Relaxed structures from a DFT study of interstitial H in amorphous In-Ga oxide (In:Ga = 1:5)

They can include metastable forms and reference structures, such as a clean host or a free molecule. Learned potentials proposed many of the starting structures, and made any amorphous part.

A periodic cell (Ga60HIn12O108, charge +1), relaxed in HSE06:
181
Lattice="13.1346 0 0 0 13.1346 0 0 0 13.1346" pbc="T T T"
O 9.357 1.744 0.137
O 6.636 9.558 0.163
Ga 0.586 6.505 0.415
O 1.055 12.628 0.452
Ga 2.147 9.437 0.564
Ga 10.467 7.532 0.703
O 9.378 9.059 0.715
O 11.644 10.926 0.699
O 7.679 4.598 0.948
Ga 0.136 3.347 1.1
O 4.593 7.335 1.149
O 8.684 11.538 1.065
Ga 3.194 2.101 1.168
O 1.829 7.699 1.195
O 6.87 0.69 1.371
In 6.411 2.942 1.543
O 0.174 5.141 1.593
Ga 10.066 2.127 1.729
O 3.502 0.359 1.815
Ga 5.204 12.785 1.833
O 1.56 2.476 1.931
O 11.797 2.651 1.936
O 4.387 3.244 1.929
In 5.59 9.027 1.888
O 9.979 6.305 2.026
Ga 1.998 12.395 1.977
O 2.275 10.536 2.111
O 11.644 8.208 2.205
Ga 8.212 12.835 2.247
Ga 11.739 10.046 2.338
Ga 8.627 10.104 2.289
Ga 8.67 5.114 2.391
O 5.404 11.034 2.421
Ga 3.216 7.225 2.518
O 9.485 3.539 2.849
O 9.571 0.748 2.914
O 2.729 5.492 2.931
O 7.503 8.751 2.864
O 10.18 10.433 3.277
O 1.359 0.045 3.507
Ga 3.893 4.144 3.51
Ga 10.923 7.104 3.471
O 4.428 8.346 3.467
O 12.998 10.514 3.472
O 6.688 3.058 3.623
In 0.794 5.368 3.638
O 7.843 11.568 3.575
O 5.578 0.148 3.682
Ga 1.409 1.953 3.734
Ga 1.501 9.821 3.665
In 11.322 3.702 3.797
O 7.814 5.854 3.844
O 1.83 8.014 3.889
O 11.872 5.69 4.097
Ga 6.085 11.543 4.127
O 0.235 3.37 4.232
Ga 7.983 7.684 4.331
O 2.998 2.745 4.356
O 4.974 5.19 4.467
Ga 6.642 4.632 4.64
O 9.792 7.938 4.617
Ga 9.819 0.815 4.783
O 11.204 1.981 5.03
In 6.243 1.49 5.101
Ga 10.153 10.637 5.093
Ga 4.976 8.634 5.189
O 5.06 10.522 5.324
O 1.82 10.664 5.292
Ga 1.509 12.559 5.288
O 8.316 1.627 5.513
O 1.159 1.368 5.614
O 1.166 5.93 5.578
O 6.683 8.039 5.567
Ga 2.072 7.523 5.681
O 9.824 12.367 5.684
O 11.551 9.688 5.928
O 3.261 13.133 5.913
Ga 3.123 1.974 6.08
Ga 12.772 2.322 6.065
O 9.869 4.395 6.064
O 6.359 12.595 6.133
O 3.805 7.694 6.213
O 13.067 12.062 6.235
H 10.822 4.082 6.295
O 8.802 9.965 6.271
O 4.893 2.428 6.363
O 7.156 4.182 6.394
Ga 0.207 10.166 6.4
Ga 4.587 11.987 6.458
Ga 8.624 3.073 6.6
Ga 10.465 8.38 6.678
O 12.183 3.945 6.814
Ga 12.965 5.695 6.842
O 1.094 8.524 6.85
O 8.98 7.226 6.942
O 11.477 6.768 6.951
In 8.138 11.843 6.976
O 3.803 5.19 7.421
Ga 9.95 5.779 7.386
O 2.226 2.843 7.538
In 7.477 8.462 7.549
O 12.455 1.498 7.73
In 5.517 4.039 7.761
Ga 4.331 6.983 7.933
Ga 12.823 12.837 7.854
O 9.491 2.36 8.04
O 5.471 8.589 8.085
O 6.712 1.86 8.238
O 4.333 11.411 8.175
Ga 2.3 4.606 8.256
O 0.815 5.611 8.297
O 0.137 10.17 8.342
O 10.373 9.188 8.529
O 1.388 12.904 8.543
O 5.854 6.024 8.649
Ga 1.477 8.781 8.728
O 7.317 10.472 8.688
O 3.676 0.762 8.798
Ga 2.008 1.532 8.817
In 11.441 3.011 8.777
O 8.524 12.732 8.801
O 10.116 4.863 8.922
O 2.857 7.448 8.938
Ga 5.471 10.184 8.938
O 11.494 12.144 8.92
Ga 8.282 1.41 9.042
Ga 11.696 10.306 9.213
Ga 5.238 1.531 9.291
Ga 2.84 11.983 9.3
O 8.128 7.496 9.432
O 5.038 3.321 9.74
O 2.527 10.108 9.675
Ga 9.659 8.309 10.019
O 2.36 4.697 10.121
Ga 6.794 6.458 10.132
Ga 8.242 11.407 10.145
O 1.119 2.176 10.227
O 0.711 7.896 10.223
O 12.313 4.234 10.265
O 10.968 1.712 10.478
Ga 10.92 5.375 10.518
Ga 2.062 6.535 10.509
Ga 11.191 13.034 10.522
O 10.992 7.187 10.591
O 5.101 10.14 10.709
O 5.502 0.592 10.816
O 8.245 1.776 10.831
Ga 0.862 3.966 11.048
O 7.188 4.866 11.037
O 11.571 9.847 11.004
Ga 3.423 9.366 11.11
O 9.776 12.055 11.106
O 2.651 12.577 11.053
O 8.746 9.508 11.171
Ga 5.569 3.862 11.433
Ga 12.54 8.329 11.408
O 3.321 7.561 11.521
O 12.668 12.682 11.532
Ga 9.754 2.472 11.643
O 7.225 11.828 11.6
O 6.296 7.403 11.676
O 9.904 4.334 11.809
Ga 4.051 0.251 11.871
In 1.129 0.926 11.918
O 1.053 5.724 11.978
In 7.085 0.719 12.25
O 4.566 5.016 12.341
Ga 5.772 10.846 12.296
Ga 8.335 5.162 12.435
Ga 7.782 8.394 12.418
O 3.099 1.681 12.542
O 0.403 2.877 12.536
Ga 4.683 6.775 12.535
O 0.748 9.721 12.534
O 8.924 6.9 12.633
O 6.138 2.575 12.666
In 9.918 10.738 12.66
O 3.679 9.927 12.85
Ga 13.092 11.364 12.766
O 12.129 7.357 12.944
O 5.091 12.398 13.072

A periodic cell (Ga60HIn12O108, charge +1), relaxed in r2SCAN:
181
Lattice="13.1346 0 0 0 13.1346 0 0 0 13.1346" pbc="T T T"
O 9.528 1.862 0.203
O 6.603 9.576 0.161
O 1.065 12.609 0.441
Ga 0.549 6.543 0.475
Ga 2.189 9.454 0.54
Ga 10.444 7.529 0.714
O 9.351 9.058 0.723
O 11.635 10.922 0.663
O 7.776 4.518 0.95
O 8.671 11.547 0.993
Ga 3.172 2.117 1.216
Ga 0.095 3.364 1.209
O 4.612 7.308 1.2
O 1.843 7.723 1.203
O 6.857 0.707 1.291
In 6.423 2.934 1.512
O 0.164 5.174 1.649
O 3.475 0.36 1.826
Ga 10.196 2.225 1.833
Ga 5.188 12.805 1.799
O 4.4 3.242 1.947
In 5.58 9.04 1.912
O 1.564 2.529 2.025
O 10.022 6.28 2.026
Ga 1.971 12.386 2.002
O 2.348 10.533 2.103
Ga 8.221 12.878 2.138
O 11.908 2.652 2.237
O 11.673 8.203 2.204
Ga 11.767 10.041 2.296
Ga 8.63 10.147 2.275
Ga 8.742 5.058 2.427
O 5.415 11.064 2.401
Ga 3.202 7.196 2.531
O 9.561 0.762 2.871
O 7.484 8.824 2.907
O 9.576 3.551 3.013
O 2.734 5.458 2.953
O 10.213 10.467 3.222
O 13.061 10.588 3.36
O 1.344 0.05 3.545
Ga 10.967 7.087 3.476
O 4.363 8.378 3.478
O 7.882 11.634 3.518
O 5.612 0.172 3.63
O 6.71 3.106 3.59
Ga 3.904 4.109 3.566
Ga 1.511 9.79 3.627
In 0.799 5.336 3.687
Ga 1.443 1.937 3.828
O 7.785 5.889 3.761
O 1.767 7.968 3.874
Ga 6.129 11.57 4.112
O 11.932 5.727 4.177
In 11.249 3.741 4.328
Ga 8.002 7.69 4.311
O 3.055 2.691 4.418
O 0.289 3.326 4.514
O 4.955 5.21 4.51
Ga 6.648 4.686 4.612
O 9.802 7.918 4.59
Ga 9.65 0.703 4.719
In 6.252 1.519 5.036
Ga 10.221 10.644 5.037
O 11.127 1.742 5.121
Ga 4.989 8.597 5.184
O 5.147 10.464 5.307
O 1.832 10.592 5.28
Ga 1.583 12.499 5.29
O 8.274 1.638 5.499
O 6.647 7.866 5.541
O 1.246 5.875 5.641
Ga 2.072 7.51 5.655
O 9.818 12.33 5.702
O 1.398 1.303 5.778
O 9.84 4.383 5.845
O 3.406 12.982 5.772
O 11.589 9.677 5.885
H 11.391 1.59 6.056
O 6.411 12.544 6.1
Ga 3.285 1.761 6.177
O 3.79 7.679 6.21
O 8.904 9.879 6.159
O 13.115 12.043 6.214
O 4.95 2.534 6.272
Ga 0.376 2.775 6.424
O 7.173 4.267 6.373
Ga 0.208 10.137 6.401
Ga 8.658 3.137 6.512
Ga 4.67 11.886 6.467
Ga 10.325 8.473 6.663
O 12.341 4.128 6.941
Ga 13.008 5.904 6.915
O 11.487 6.899 6.898
O 8.994 7.143 6.945
O 1.093 8.485 6.854
In 8.161 11.689 6.992
Ga 10.093 5.683 7.136
O 12.433 1.592 7.548
O 3.806 5.243 7.546
O 1.888 3.059 7.563
In 7.248 7.881 7.606
In 5.553 4.095 7.706
Ga 12.83 12.937 7.758
O 9.488 2.379 7.971
Ga 4.271 7.053 7.954
O 5.384 8.685 7.982
O 3.67 1.233 8.245
O 6.726 1.967 8.214
O 4.306 11.502 8.241
Ga 2.235 4.756 8.324
O 0.93 6.006 8.342
O 0.143 10.146 8.346
O 10.333 9.285 8.53
O 1.413 12.977 8.484
O 5.981 6.187 8.556
In 11.396 3.09 8.686
Ga 1.413 8.69 8.735
O 7.338 10.489 8.698
O 10.135 4.915 8.802
O 8.515 12.769 8.759
Ga 1.992 1.617 8.853
Ga 5.519 10.236 8.915
O 11.541 12.213 8.87
Ga 8.29 1.447 9.005
O 2.955 7.564 9.117
Ga 5.199 1.64 9.17
Ga 11.694 10.363 9.196
Ga 2.67 11.84 9.28
O 8.128 7.441 9.52
O 5.019 3.424 9.708
O 2.425 10.071 9.717
Ga 9.633 8.357 9.985
Ga 8.214 11.455 10.114
O 12.325 4.306 10.197
O 2.296 4.714 10.174
Ga 6.783 6.425 10.219
O 1.091 2.207 10.271
O 0.702 7.898 10.29
O 10.986 1.756 10.419
Ga 10.9 5.432 10.415
Ga 11.176 13.073 10.482
Ga 2.018 6.536 10.617
O 10.983 7.248 10.564
O 5.371 0.635 10.659
O 5.1 10.042 10.663
O 8.273 1.76 10.836
O 2.628 12.756 10.876
Ga 3.435 9.262 11.046
O 11.594 9.92 11.007
Ga 0.783 3.99 11.117
O 7.17 4.832 11.07
O 9.752 12.088 11.067
O 8.732 9.515 11.185
Ga 5.53 3.856 11.431
Ga 12.496 8.353 11.419
O 7.117 11.823 11.53
O 12.643 12.699 11.521
Ga 9.798 2.484 11.65
O 9.917 4.366 11.717
O 6.259 7.396 11.719
O 3.253 7.532 11.668
Ga 3.997 0.325 11.834
In 1.052 0.969 11.974
In 6.986 0.699 12.146
O 1.008 5.712 12.054
Ga 5.66 10.814 12.28
O 4.527 4.994 12.363
Ga 8.376 5.141 12.442
Ga 7.778 8.411 12.448
O 0.765 9.725 12.537
O 3.031 1.713 12.573
O 6.054 2.536 12.628
O 0.286 2.896 12.61
Ga 4.674 6.746 12.597
O 8.905 6.896 12.645
In 9.924 10.732 12.612
Ga 13.081 11.357 12.737
O 3.705 9.965 12.774
O 12.101 7.375 12.947
O 5.048 12.453 13.006

A periodic cell (Ga60HIn12O108, charge +1), relaxed in HSE06:
181
Lattice="13.1346 0 0 0 13.1346 0 0 0 13.1346" pbc="T T T"
O 9.558 1.867 0.201
O 6.599 9.571 0.155
Ga 0.55 6.544 0.474
Ga 2.178 9.465 0.547
O 1.05 12.63 0.456
Ga 10.441 7.528 0.724
O 9.353 9.056 0.728
O 11.617 10.921 0.657
O 7.784 4.501 0.953
O 8.68 11.54 0.99
Ga 3.171 2.106 1.225
Ga 0.105 3.361 1.211
O 4.602 7.326 1.19
O 1.839 7.728 1.2
O 6.851 0.703 1.284
In 6.416 2.936 1.51
O 0.186 5.169 1.647
O 3.479 0.351 1.83
Ga 10.211 2.219 1.834
Ga 5.188 12.792 1.799
O 4.399 3.235 1.949
In 5.585 9.04 1.908
O 1.571 2.531 2.034
O 10.018 6.279 2.031
Ga 1.963 12.395 2.009
O 2.34 10.547 2.105
Ga 8.221 12.874 2.123
O 11.918 2.65 2.231
O 11.656 8.206 2.21
Ga 11.749 10.043 2.29
Ga 8.631 10.146 2.275
Ga 8.747 5.049 2.425
O 5.412 11.055 2.402
Ga 3.2 7.206 2.529
O 9.547 0.765 2.869
O 7.484 8.822 2.897
O 9.599 3.553 3.006
O 2.731 5.47 2.967
O 10.206 10.461 3.231
O 13.053 10.593 3.331
Ga 10.961 7.084 3.478
O 4.394 8.355 3.473
O 7.873 11.631 3.497
O 1.351 0.059 3.557
O 5.616 0.163 3.63
O 6.717 3.098 3.578
Ga 3.894 4.109 3.56
Ga 1.499 9.808 3.623
In 0.798 5.322 3.686
Ga 1.447 1.941 3.837
O 7.779 5.877 3.751
O 1.795 7.999 3.871
Ga 6.131 11.563 4.108
O 11.934 5.716 4.151
In 11.251 3.744 4.33
Ga 7.998 7.68 4.29
O 3.055 2.693 4.421
O 0.289 3.323 4.52
O 4.959 5.186 4.506
Ga 6.647 4.672 4.602
O 9.79 7.903 4.588
Ga 9.642 0.712 4.715
In 6.258 1.513 5.017
Ga 10.228 10.653 5.042
O 11.111 1.754 5.122
Ga 4.996 8.59 5.178
O 5.147 10.457 5.3
O 1.81 10.602 5.273
Ga 1.584 12.503 5.298
O 8.268 1.649 5.493
O 6.656 7.863 5.534
O 1.232 5.907 5.618
Ga 2.076 7.53 5.649
O 9.803 12.338 5.688
O 1.415 1.31 5.79
O 9.838 4.385 5.84
O 3.408 12.97 5.784
O 11.592 9.684 5.886
H 11.384 1.599 6.048
O 6.419 12.522 6.093
Ga 3.3 1.743 6.173
O 3.797 7.683 6.211
O 8.925 9.897 6.173
O 13.126 12.05 6.234
O 4.964 2.512 6.261
Ga 0.381 2.776 6.433
O 7.163 4.265 6.369
Ga 0.207 10.143 6.41
Ga 8.654 3.146 6.506
Ga 4.679 11.874 6.466
Ga 10.322 8.486 6.672
O 12.341 4.129 6.932
Ga 13.008 5.904 6.901
O 11.492 6.903 6.873
O 1.112 8.502 6.854
O 9.008 7.145 6.959
In 8.164 11.692 6.996
Ga 10.111 5.687 7.123
O 12.431 1.596 7.546
O 1.87 3.068 7.584
O 3.811 5.236 7.556
In 7.229 7.788 7.592
In 5.544 4.081 7.698
Ga 12.839 12.946 7.772
O 9.477 2.404 7.971
Ga 4.263 7.05 7.954
O 5.412 8.664 8.002
O 3.673 1.256 8.244
O 6.719 1.974 8.234
O 4.309 11.483 8.235
Ga 2.231 4.764 8.328
O 0.923 6.003 8.326
O 0.14 10.134 8.349
O 10.344 9.274 8.537
O 1.423 12.982 8.492
O 5.981 6.17 8.561
In 11.392 3.09 8.677
Ga 1.414 8.685 8.738
O 7.33 10.548 8.715
O 8.537 12.795 8.742
O 10.157 4.919 8.785
Ga 1.994 1.622 8.855
Ga 5.529 10.224 8.92
O 11.566 12.209 8.887
Ga 8.29 1.464 9.005
O 2.94 7.55 9.102
Ga 5.193 1.649 9.183
Ga 11.698 10.358 9.203
Ga 2.674 11.832 9.28
O 8.12 7.438 9.515
O 5.027 3.433 9.709
O 2.432 10.065 9.714
Ga 9.624 8.356 9.983
Ga 8.21 11.51 10.105
O 12.317 4.287 10.199
O 2.281 4.726 10.174
Ga 6.784 6.425 10.225
O 1.116 2.204 10.288
O 0.699 7.898 10.294
O 10.969 1.748 10.406
Ga 10.896 5.417 10.409
Ga 11.179 13.07 10.489
Ga 2.016 6.543 10.621
O 10.964 7.231 10.569
O 5.355 0.652 10.675
O 5.094 10.058 10.667
O 8.273 1.747 10.841
O 2.63 12.745 10.874
O 11.588 9.898 11.002
Ga 0.779 3.99 11.117
O 7.166 4.84 11.082
Ga 3.431 9.28 11.061
O 9.764 12.063 11.054
O 8.736 9.491 11.202
Ga 5.529 3.867 11.433
Ga 12.471 8.327 11.405
O 7.124 11.85 11.531
O 12.637 12.712 11.541
Ga 9.799 2.478 11.647
O 3.265 7.539 11.645
O 9.902 4.36 11.701
O 6.259 7.394 11.719
Ga 3.986 0.307 11.842
In 1.05 0.972 11.981
In 6.966 0.716 12.143
O 1.001 5.718 12.051
Ga 5.681 10.819 12.274
O 4.532 5.005 12.361
Ga 8.375 5.136 12.448
Ga 7.779 8.402 12.452
O 3.027 1.688 12.59
O 6.062 2.551 12.631
O 0.301 2.898 12.614
Ga 4.67 6.756 12.594
O 0.763 9.751 12.553
In 9.914 10.719 12.607
O 8.895 6.887 12.669
O 3.695 9.962 12.782
Ga 13.074 11.371 12.757
O 12.099 7.379 12.954
O 5.046 12.441 13.005

A periodic cell (Ga60HIn12O108, charge -1), relaxed in r2SCAN:
181
Lattice="13.1346 0 0 0 13.1346 0 0 0 13.1346" pbc="T T T"
O 3.942 9.852 0.015
O 9.154 1.843 0.149
O 6.76 9.665 0.195
Ga 0.567 6.694 0.485
O 1.028 12.694 0.499
Ga 10.483 7.552 0.704
O 9.41 9.086 0.694
Ga 2.277 9.519 0.678
O 11.822 10.846 0.653
O 11.883 2.286 0.989
O 7.698 4.598 0.969
O 8.782 11.595 0.978
Ga 3.126 2.041 1.107
O 4.632 7.274 1.15
O 1.837 7.828 1.302
O 6.823 0.746 1.351
Ga 0.096 3.452 1.435
In 6.366 2.979 1.527
Ga 10.222 2.137 1.645
O 0.003 5.362 1.589
In 5.416 9.15 1.738
O 3.493 0.338 1.822
Ga 5.192 12.796 1.825
O 1.509 2.217 1.934
O 4.304 3.197 1.907
Ga 1.958 12.46 2.035
O 9.932 6.405 2.059
Ga 8.235 12.902 2.12
O 11.693 8.22 2.169
Ga 8.576 10.15 2.204
O 2.191 10.595 2.201
Ga 8.771 5.047 2.383
Ga 11.763 10.07 2.352
Ga 3.259 7.161 2.49
O 5.316 11.07 2.478
O 9.584 0.778 2.811
O 9.856 3.621 2.756
O 2.629 5.467 2.822
O 7.377 8.825 2.76
O 10.152 10.433 3.215
O 4.314 8.416 3.426
O 7.812 11.616 3.428
O 0.005 3.495 3.478
Ga 3.749 4.116 3.469
Ga 10.867 7.24 3.491
O 1.293 0.021 3.579
O 6.766 3.093 3.565
In 0.685 5.6 3.594
O 5.539 0.186 3.666
O 7.79 5.832 3.749
Ga 1.493 9.731 3.708
O 12.936 10.348 3.657
Ga 1.209 1.99 3.768
O 1.724 7.883 3.936
Ga 7.88 7.679 4.125
Ga 6.097 11.586 4.125
O 4.9 5.223 4.283
O 11.857 5.946 4.269
O 2.78 2.841 4.405
In 11.179 3.903 4.394
O 9.629 8.111 4.505
Ga 6.566 4.673 4.564
Ga 9.81 0.664 4.691
O 11.229 1.802 4.779
In 6.259 1.528 5.049
Ga 4.964 8.632 5.133
Ga 9.981 10.312 5.065
O 5.097 10.504 5.33
O 1.898 10.593 5.3
Ga 1.531 12.5 5.299
O 8.341 1.572 5.445
O 6.638 7.88 5.473
O 1.004 1.434 5.617
O 1.315 5.754 5.629
O 9.746 12.178 5.558
Ga 2.084 7.429 5.713
O 9.676 4.503 5.845
O 11.491 9.552 5.976
O 3.2 13.127 6.007
Ga 3.02 1.985 6.086
O 6.343 12.614 6.064
O 4.814 2.425 6.213
O 3.827 7.665 6.188
Ga 12.429 1.91 6.265
O 12.244 3.769 6.255
O 7.007 4.111 6.29
O 8.551 9.948 6.264
Ga 0.182 10.108 6.347
O 0.015 11.975 6.254
Ga 8.607 3.128 6.444
Ga 4.596 11.975 6.452
H 11.516 0.564 6.789
Ga 13.075 5.343 6.763
O 1.047 8.451 6.805
Ga 10.812 8.216 7.027
In 8.119 11.878 6.961
O 11.749 6.593 7.086
O 9.278 7.168 7.096
Ga 10.178 5.533 7.291
O 3.743 5.137 7.409
In 7.548 8.381 7.382
In 5.449 3.916 7.73
O 2.5 2.676 7.758
Ga 12.744 12.897 7.793
Ga 4.336 6.956 7.903
O 9.257 2.569 8.009
O 12.993 1.686 8.138
O 5.53 8.591 8.054
O 4.433 11.494 8.204
O 6.421 1.85 8.285
O 0.552 4.696 8.331
O 0.071 10.078 8.3
Ga 2.38 4.453 8.402
O 10.434 9.247 8.619
O 5.794 5.984 8.652
Ga 1.468 8.771 8.662
O 1.278 12.771 8.667
O 8.51 12.89 8.732
O 2.737 7.303 8.776
O 7.359 10.556 8.759
O 10.605 4.726 8.895
Ga 1.719 1.473 8.969
Ga 8.121 1.565 8.954
Ga 5.52 10.17 8.98
O 11.502 12.202 8.957
O 3.405 0.694 9.345
In 12.247 3.252 9.253
Ga 11.749 10.402 9.302
Ga 2.828 11.917 9.279
Ga 5.018 1.543 9.448
O 8.03 7.529 9.359
O 2.598 10.013 9.482
O 4.852 3.362 9.781
Ga 9.516 8.352 9.97
Ga 6.701 6.53 10.126
O 0.646 7.824 10.102
Ga 8.262 11.605 10.09
O 2.398 4.892 10.197
O 0.968 2.366 10.43
Ga 11.239 0.028 10.528
O 10.871 7.22 10.511
O 11.074 1.849 10.582
Ga 10.86 5.395 10.605
Ga 2.207 6.754 10.563
O 8.224 1.816 10.772
O 5.131 10.187 10.759
O 5.472 0.593 10.908
O 12.42 4.528 10.906
O 7.111 4.93 11.022
O 9.864 12.078 11.045
O 11.763 9.918 11.087
Ga 12.401 8.175 11.207
O 8.802 9.521 11.21
O 2.957 11.848 11.169
Ga 3.279 9.856 11.274
Ga 5.457 3.984 11.416
Ga 1.086 4.3 11.395
O 3.379 7.911 11.438
Ga 9.705 2.499 11.648
O 7.331 11.948 11.606
O 12.714 12.802 11.565
O 6.337 7.498 11.695
Ga 3.968 0.068 11.849
O 9.78 4.369 11.768
O 1.336 6.055 12.127
O 4.449 5.244 12.166
In 7.07 0.848 12.267
In 0.781 1.293 12.322
Ga 5.926 10.916 12.26
Ga 8.246 5.195 12.443
O 1.205 9.918 12.382
O 2.981 1.479 12.489
Ga 4.646 6.996 12.466
Ga 7.849 8.441 12.478
O 6.037 2.706 12.643
O 8.94 6.901 12.631
In 10.043 10.751 12.617
Ga 0.11 11.378 12.675
O 0.975 3.296 12.906
O 12.117 7.441 12.872
O 5.138 12.383 13.092

A periodic cell (Ga60HIn12O108, charge -1), relaxed in HSE06:
181
Lattice="13.1346 0 0 0 13.1346 0 0 0 13.1346" pbc="T T T"
O 3.901 9.837 0.004
O 9.165 1.845 0.136
O 6.743 9.652 0.179
Ga 0.564 6.689 0.491
O 1.01 12.711 0.519
Ga 10.475 7.553 0.708
O 9.4 9.082 0.703
Ga 2.24 9.523 0.669
O 11.756 10.882 0.66
O 11.87 2.291 1.017
O 7.71 4.583 0.963
O 8.759 11.581 0.982
Ga 3.124 2.029 1.115
O 4.621 7.289 1.145
O 6.817 0.745 1.342
O 1.827 7.826 1.303
Ga 0.093 3.439 1.434
In 6.354 2.99 1.525
Ga 10.209 2.135 1.649
O 0.025 5.345 1.589
In 5.404 9.153 1.727
O 3.495 0.325 1.815
Ga 5.191 12.784 1.817
O 1.519 2.234 1.944
O 4.298 3.193 1.905
Ga 1.955 12.458 2.041
O 9.939 6.391 2.054
Ga 8.221 12.894 2.118
O 11.667 8.231 2.172
Ga 8.566 10.144 2.213
O 2.189 10.598 2.199
Ga 11.723 10.079 2.346
Ga 8.774 5.042 2.377
Ga 3.249 7.175 2.489
O 5.31 11.062 2.471
O 9.563 0.775 2.811
O 9.847 3.616 2.765
O 2.625 5.483 2.839
O 7.366 8.82 2.75
O 10.127 10.421 3.238
O 4.333 8.402 3.423
O 7.792 11.613 3.422
O 0.005 3.487 3.484
Ga 3.738 4.117 3.461
Ga 10.862 7.23 3.486
O 1.306 0.03 3.582
O 6.749 3.087 3.554
In 0.684 5.574 3.596
O 12.922 10.382 3.612
O 5.54 0.175 3.659
O 7.774 5.824 3.727
Ga 1.464 9.749 3.699
Ga 1.213 1.993 3.772
O 1.732 7.916 3.939
Ga 7.874 7.668 4.103
Ga 6.082 11.577 4.116
O 11.86 5.932 4.242
O 4.895 5.21 4.272
O 2.78 2.843 4.411
In 11.181 3.896 4.388
Ga 6.555 4.667 4.548
O 9.618 8.082 4.5
Ga 9.794 0.67 4.691
O 11.213 1.804 4.787
In 6.255 1.517 5.028
Ga 4.967 8.628 5.13
Ga 9.983 10.322 5.088
O 5.084 10.504 5.322
O 1.86 10.604 5.293
Ga 1.519 12.511 5.303
O 8.325 1.587 5.435
O 6.647 7.889 5.46
O 1.001 1.432 5.614
O 1.306 5.78 5.618
O 9.723 12.186 5.56
Ga 2.083 7.45 5.708
O 9.684 4.502 5.834
O 11.498 9.548 5.98
O 3.198 13.123 6.005
Ga 3.037 1.979 6.082
O 6.338 12.604 6.062
O 4.83 2.417 6.197
O 12.249 3.766 6.243
O 3.831 7.665 6.191
Ga 12.428 1.908 6.261
O 6.996 4.132 6.277
O 8.565 9.947 6.292
O 0.013 11.985 6.275
Ga 8.589 3.147 6.421
Ga 0.189 10.118 6.372
Ga 4.593 11.972 6.451
H 11.508 0.578 6.803
Ga 13.088 5.331 6.758
O 1.069 8.469 6.819
Ga 10.826 8.206 7.032
In 8.107 11.878 6.96
O 11.764 6.584 7.068
O 9.3 7.152 7.107
Ga 10.203 5.517 7.279
O 3.755 5.126 7.428
In 7.566 8.348 7.357
In 5.455 3.911 7.724
O 2.526 2.659 7.762
Ga 12.759 12.902 7.813
Ga 4.34 6.954 7.904
O 9.205 2.636 8.006
O 5.567 8.602 8.043
O 13.009 1.683 8.135
O 4.431 11.478 8.197
O 6.398 1.869 8.306
O 0.573 4.669 8.312
O 0.08 10.075 8.315
Ga 2.395 4.436 8.415
O 5.8 5.993 8.648
O 10.453 9.229 8.62
Ga 1.479 8.769 8.678
O 1.298 12.766 8.674
O 8.519 12.938 8.698
O 2.75 7.304 8.785
O 7.368 10.622 8.77
Ga 8.107 1.601 8.945
O 10.654 4.717 8.878
Ga 1.739 1.46 8.969
Ga 5.551 10.178 8.967
O 11.524 12.2 8.972
In 12.28 3.242 9.258
Ga 11.752 10.396 9.307
Ga 2.839 11.905 9.291
O 3.418 0.685 9.362
O 8.038 7.546 9.351
Ga 5.01 1.56 9.477
O 2.61 10.004 9.501
O 4.855 3.378 9.787
Ga 9.529 8.353 9.977
Ga 6.715 6.538 10.115
O 0.652 7.828 10.118
Ga 8.263 11.687 10.067
O 2.385 4.892 10.202
O 0.984 2.348 10.425
Ga 11.245 0.025 10.537
O 10.874 7.207 10.52
O 11.074 1.843 10.571
Ga 10.875 5.385 10.588
Ga 2.207 6.752 10.569
O 8.232 1.815 10.766
O 5.174 10.191 10.752
O 5.473 0.618 10.938
O 12.431 4.516 10.899
O 7.113 4.943 11.022
O 9.87 12.065 11.029
O 11.73 9.896 11.078
Ga 12.402 8.178 11.221
O 8.803 9.49 11.23
O 2.985 11.828 11.172
Ga 3.344 9.84 11.266
Ga 5.465 3.998 11.418
Ga 1.087 4.303 11.41
O 3.395 7.897 11.429
Ga 9.714 2.5 11.637
O 7.354 11.991 11.603
O 12.709 12.812 11.585
O 9.779 4.368 11.741
O 6.337 7.485 11.689
Ga 3.978 0.051 11.861
O 1.334 6.053 12.133
O 4.456 5.237 12.19
Ga 5.976 10.934 12.243
In 7.081 0.883 12.27
In 0.805 1.28 12.306
Ga 8.254 5.188 12.439
O 1.111 9.922 12.435
O 2.984 1.456 12.502
Ga 4.651 6.987 12.469
Ga 7.843 8.425 12.481
O 6.055 2.727 12.646
O 8.932 6.892 12.649
In 10.001 10.745 12.611
Ga 0.068 11.4 12.722
O 0.958 3.27 12.897
O 12.113 7.433 12.882
O 5.141 12.355 13.092
